Relaxed structures: P6/mmm YGa2(11-20) on R-3m Pt3Te4(0001)

1 cell of YGa2(11-20) on 2 of Pt3Te4(0001), with [0001] along [1-210]; the film is strained by −2.8% and −4.0% in the plane and +2.2% along its normal. The learned potential PET-MAD placed the film on the substrate, for up to three pairs of terminations. DFT then relaxed up to 6 Å on each side of the interface, with the rest of the substrate held and the rest of the film rigid, and the same atoms of each slab alone.

The strained slab of P6/mmm YGa2(11-20) alone (12 Ga and 6 Y atoms), relaxed in r2SCAN+rVV10:
18
Lattice="3.997 0 0 0 6.923 0 0 0 25.6" pbc="T T F"
Ga 0.263 1.314 7.28
Ga 0.262 5.794 7.28
Y 2.261 3.553 7.549
Y 2.261 0.093 9.642
Ga 0.257 2.356 9.581
Ga 0.269 4.752 9.58
Ga 0.267 1.274 11.747
Y 2.261 3.556 11.732
Ga 0.261 5.836 11.745
Y 2.263 0.093 13.885
Ga 0.26 2.373 13.872
Ga 0.266 4.741 13.872
Ga 0.265 1.305 16.046
Y 2.263 3.555 16.02
Ga 0.254 5.809 16.048
Y 2.262 0.092 18.06
Ga 0.265 4.78 18.349
Ga 0.258 2.323 18.354

The interface (12 Ga, 6 Pt, 8 Te and 6 Y atoms), relaxed in r2SCAN+rVV10:
32
Lattice="3.997 0 0 0 6.923 0 0 0 35.84" pbc="T T F"
Te 0.002 2.305 6.643
Te 2 5.767 6.643
Pt 2.001 1.151 7.847
Pt 0.002 4.613 7.847
Pt 2.002 3.46 9.319
Pt 0.004 6.922 9.319
Te 0.005 2.308 10.549
Te 2.003 5.77 10.549
Te 2 1.184 13.126
Te 3.969 4.682 13.094
Pt 1.97 3.461 14.477
Pt 3.981 0.041 14.553
Te 3.974 2.311 15.967
Te 1.946 5.709 15.981
Ga 1.913 2.199 18.125
Y 3.841 6.904 18.177
Ga 1.67 4.544 18.365
Ga 1.667 1.227 20.35
Ga 1.886 5.806 20.392
Y 3.758 3.497 20.472
Ga 1.809 2.303 22.513
Ga 1.737 4.668 22.52
Y 3.776 0.027 22.551
Ga 1.775 1.209 24.656
Y 3.773 3.484 24.669
Ga 1.77 5.764 24.656
Y 3.772 0.023 26.804
Ga 1.763 2.277 26.832
Ga 1.774 4.696 26.831
Y 3.771 3.484 28.844
Ga 1.774 1.248 29.133
Ga 1.767 5.714 29.138
